Relaxed surfaces of SrCu (P63/mmc)

Miller indices refer to the conventional cell with roughly a = 4.3 Å, c = 15.8 Å. A slab's termination, or an adsorbate's site, needn't be the most stable one. Unless it was free, the lattice is the bulk crystal's, which may come from another functional.

A (0001) slab (4 Cu and 4 Sr atoms), relaxed in RPBE:
8
Lattice="4.2746 0 0 -2.1373 3.7019 0 0 0 27.2278" pbc="T T F"
Sr 0 2.468 7.568
Cu 0 0 9.586
Cu 2.137 1.234 9.59
Sr 0 2.468 11.688
Sr 2.137 1.234 15.54
Cu 0 0 17.642
Cu 0 2.468 17.638
Sr 2.137 1.234 19.659

A (0001) slab with CO added as an adsorbate (1 C, 12 Cu, 1 O and 12 Sr atoms), relaxed in RPBE with the first 15 atoms held:
26
Lattice="0 7.4037 0 -6.4118 3.7019 0 0 0 27.2278" pbc="T T F"
Sr -4.275 2.468 6.318
Sr 0 2.468 6.318
Sr -2.137 6.17 6.318
Cu 0 0 8.336
Cu -2.137 1.234 8.34
Cu -2.137 3.702 8.336
Cu -4.275 4.936 8.34
Cu 0 4.936 8.34
Cu -4.275 7.404 8.336
Sr -4.275 2.468 10.438
Sr 0 2.468 10.438
Sr -2.137 6.17 10.438
Sr -2.137 1.234 14.29
Sr -4.275 4.936 14.29
Sr 0 4.936 14.29
Cu 0 0.001 16.363
Cu -4.268 2.465 16.367
Cu 0 2.479 16.362
Cu -2.137 3.698 16.426
Cu -2.144 6.167 16.367
Cu -4.275 7.4 16.426
Sr -4.311 4.908 18.462
Sr 0 4.998 18.46
Sr -2.101 8.61 18.462
C 0 7.209 19.838
O 0 0.956 20.275

A (0001) slab with CO added as an adsorbate (1 C, 12 Cu, 1 O and 12 Sr atoms), relaxed in RPBE with the first 15 atoms held:
26
Lattice="0 7.4037 0 -6.4118 3.7019 0 0 0 27.2278" pbc="T T F"
Sr -4.275 2.468 6.318
Sr 0 2.468 6.318
Sr -2.137 6.17 6.318
Cu 0 0 8.336
Cu -2.137 1.234 8.34
Cu -2.137 3.702 8.336
Cu -4.275 4.936 8.34
Cu 0 4.936 8.34
Cu -4.275 7.404 8.336
Sr -4.275 2.468 10.438
Sr 0 2.468 10.438
Sr -2.137 6.17 10.438
Sr -2.137 1.234 14.29
Sr -4.275 4.936 14.29
Sr 0 4.936 14.29
Cu -4.275 2.468 16.271
Cu -0.008 0.005 16.387
Cu 0 2.468 16.426
Cu -2.129 3.707 16.387
Cu -2.137 6.17 16.426
Cu -4.275 7.394 16.387
Sr -2.212 1.277 18.419
Sr -4.275 4.849 18.419
Sr -6.337 8.681 18.419
C -4.275 2.468 20.367
O -4.275 2.468 21.546

A (0001) slab with CO added as an adsorbate (1 C, 12 Cu, 1 O and 12 Sr atoms), relaxed in RPBE with the first 15 atoms held:
26
Lattice="0 7.4037 0 -6.4118 3.7019 0 0 0 27.2278" pbc="T T F"
Sr -4.275 2.468 6.318
Sr 0 2.468 6.318
Sr -2.137 6.17 6.318
Cu 0 0 8.336
Cu -2.137 1.234 8.34
Cu -2.137 3.702 8.336
Cu -4.275 4.936 8.34
Cu 0 4.936 8.34
Cu -4.275 7.404 8.336
Sr -4.275 2.468 10.438
Sr 0 2.468 10.438
Sr -2.137 6.17 10.438
Sr -2.137 1.234 14.29
Sr -4.275 4.936 14.29
Sr 0 4.936 14.29
Cu -0.009 0.005 16.331
Cu -4.266 2.463 16.326
Cu 0 2.474 16.406
Cu -2.133 3.705 16.411
Cu -2.142 6.167 16.406
Cu -4.275 7.398 16.411
Sr -2.138 1.234 18.418
Sr -4.32 4.857 18.406
Sr -6.366 8.717 18.406
C -5.338 3.082 20.522
O -5.335 3.08 21.695

A (0001) slab with CO added as an adsorbate (1 C, 12 Cu, 1 O and 12 Sr atoms), relaxed in RPBE with the first 15 atoms held:
26
Lattice="0 7.4037 0 -6.4118 3.7019 0 0 0 27.2278" pbc="T T F"
Sr -4.275 2.468 6.318
Sr 0 2.468 6.318
Sr -2.137 6.17 6.318
Cu 0 0 8.336
Cu -2.137 1.234 8.34
Cu -2.137 3.702 8.336
Cu -4.275 4.936 8.34
Cu 0 4.936 8.34
Cu -4.275 7.404 8.336
Sr -4.275 2.468 10.438
Sr 0 2.468 10.438
Sr -2.137 6.17 10.438
Sr -2.137 1.234 14.29
Sr -4.275 4.936 14.29
Sr 0 4.936 14.29
Cu -0.001 2.469 16.38
Cu -2.136 3.701 16.384
Cu -2.136 6.171 16.38
Cu -4.275 7.406 16.384
Cu -0.002 7.403 16.384
Cu -4.275 9.87 16.38
Sr -2.137 1.234 18.404
Sr -4.275 4.936 18.393
Sr 0 4.936 18.404
C -4.275 4.936 21.23
O -4.275 4.936 22.384

A (0001) slab with N added as an adsorbate (12 Cu, 1 N and 12 Sr atoms), relaxed in RPBE with the first 15 atoms held:
25
Lattice="0 7.4037 0 -6.4118 3.7019 0 0 0 27.2278" pbc="T T F"
Sr -4.275 2.468 6.318
Sr 0 2.468 6.318
Sr -2.137 6.17 6.318
Cu 0 0 8.336
Cu -2.137 1.234 8.34
Cu -2.137 3.702 8.336
Cu -4.275 4.936 8.34
Cu 0 4.936 8.34
Cu -4.275 7.404 8.336
Sr -4.275 2.468 10.438
Sr 0 2.468 10.438
Sr -2.137 6.17 10.438
Sr -2.137 1.234 14.29
Sr -4.275 4.936 14.29
Sr 0 4.936 14.29
Cu -0.039 0.022 16.312
Cu -2.098 3.724 16.312
Cu -4.275 7.359 16.312
Cu 0 2.468 16.449
Cu -2.137 6.17 16.449
Cu -4.275 2.468 16.521
N -4.275 2.468 18.489
Sr -2.228 1.286 18.576
Sr -4.275 4.832 18.576
Sr -6.321 8.69 18.576

A (0001) slab (4 Cu and 4 Sr atoms), relaxed in r2SCAN+rVV10:
8
Lattice="4.2746 0 0 -2.1373 3.7019 0 0 0 27.117" pbc="T T F"
Sr 2.137 1.234 7.733
Cu 0 0 9.653
Cu 0 2.468 9.657
Sr 2.137 1.234 11.674
Sr 0 2.468 15.443
Cu 0 0 17.464
Cu 2.137 1.234 17.46
Sr 0 2.468 19.384
